Relaxed surfaces of LaIr2Ga3 (P6/mmm)

Miller indices refer to the conventional cell with roughly a = 5.5 Å, c = 4.0 Å. A slab's termination, or an adsorbate's site, needn't be the most stable one. Unless it was free, the lattice is the bulk crystal's, which may come from another functional.

A (10-10) slab (6 Ga, 4 Ir and 2 La atoms), relaxed in RPBE with the first 5 atoms held:
12
Lattice="4.1764 0 0 0 5.5944 0 0 0 23.7148" pbc="T T F"
Ga 2.088 1.399 10.242
Ga 2.088 4.196 10.242
Ir 0 0 11.05
Ga 2.088 0 12.665
La 0 2.797 12.665
Ga 2.088 2.797 7.791
La 0 0 8.043
Ir 0 2.797 9.491
Ir 0 0 14.55
Ga 2.088 1.356 15.328
Ir 0 2.797 15.349
Ga 2.088 4.239 15.328

A (10-10) slab (6 Ga, 4 Ir and 2 La atoms), relaxed in RPBE with the first 6 atoms held:
12
Lattice="4.1764 0 0 0 5.5944 0 0 0 23.7148" pbc="T T F"
Ga 2.088 2.797 6.541
La 0 0 6.793
Ir 0 2.797 8.241
Ga 2.088 1.399 8.992
Ga 2.088 4.196 8.992
Ir 0 0 9.8
La 0 2.797 11.336
Ga 2.088 0 11.511
Ir 0 0 13.3
Ga 2.088 1.363 14.085
Ir 0 2.797 14.055
Ga 2.088 4.231 14.085

A (10-10) slab with C added as an adsorbate (1 C, 12 Ga, 8 Ir and 4 La atoms), relaxed in RPBE with the first 12 atoms held:
25
Lattice="4.1764 5.5944 0 -4.1764 5.5944 0 0 0 23.7148" pbc="T T F"
Ga -2.088 2.797 6.541
Ga 2.088 2.797 6.541
La 0 0 6.793
La 0 5.594 6.793
Ir 0 2.797 8.241
Ir 0 8.392 8.241
Ga -2.088 4.196 8.992
Ga 2.088 4.196 8.992
Ga -2.088 6.993 8.992
Ga 2.088 6.993 8.992
Ir 0 0 9.8
Ir 0 5.594 9.8
La 0 2.769 11.393
Ga -2.037 5.599 11.431
Ga 2.037 5.599 11.431
La 0 8.45 11.394
Ir 0 5.52 13.199
Ga -1.979 7.014 13.903
Ga 1.979 7.014 13.903
Ir 0 8.53 14.144
Ga -2.002 4.272 14.244
Ga 2.002 4.272 14.244
Ir 0 0.078 14.453
Ir 0 2.776 14.472
C 0 1.351 15.789

A (10-10) slab with C added as an adsorbate (1 C, 12 Ga, 8 Ir and 4 La atoms), relaxed in RPBE with the first 12 atoms held:
25
Lattice="4.1764 5.5944 0 -4.1764 5.5944 0 0 0 23.7148" pbc="T T F"
Ir 0 2.797 7.115
Ga -2.088 4.239 7.137
Ga 2.088 4.239 7.137
Ga -2.088 6.95 7.137
Ga 2.088 6.95 7.137
Ir 0 8.392 7.115
Ir 0 0 7.915
Ir 0 5.594 7.915
La 0 2.797 9.8
Ga -2.088 5.594 9.8
Ga 2.088 5.594 9.8
La 0 8.392 9.8
Ir 0.015 5.607 11.397
Ir 4.161 5.607 11.397
Ga -2.088 4.138 12.227
Ga 2.088 4.198 12.188
Ga -2.088 6.972 12.19
Ga 2.088 6.904 12.603
Ir 0.049 2.853 12.878
Ir -0.049 8.447 12.878
La -4.097 5.582 14.579
La -0.08 5.582 14.579
Ga -2.088 8.269 14.617
C 2.088 6.437 14.726
Ga -2.088 2.861 14.977

A (10-10) slab (12 Ga, 8 Ir and 4 La atoms), relaxed in RPBE with the first 12 atoms held:
24
Lattice="4.1764 5.5944 0 -4.1764 5.5944 0 0 0 23.7148" pbc="T T F"
Ir 0 2.797 7.115
Ga -2.088 4.239 7.137
Ga 2.088 4.239 7.137
Ga -2.088 6.95 7.137
Ga 2.088 6.95 7.137
Ir 0 8.392 7.115
Ir 0 0 7.915
Ir 0 5.594 7.915
La 0 2.797 9.8
Ga -2.088 5.594 9.8
Ga 2.088 5.594 9.8
La 0 8.392 9.8
Ir 0.002 5.585 11.439
Ir -0.002 11.18 11.439
Ga -2.088 4.181 12.223
Ga 2.088 4.173 12.216
Ga -2.088 7.007 12.211
Ga 2.088 7.004 12.225
Ir -0.001 2.807 13.009
Ir 0.001 8.401 13.009
La -4.171 5.59 14.425
La -0.006 5.59 14.425
Ga -2.088 8.345 14.685
Ga 2.088 8.369 14.691
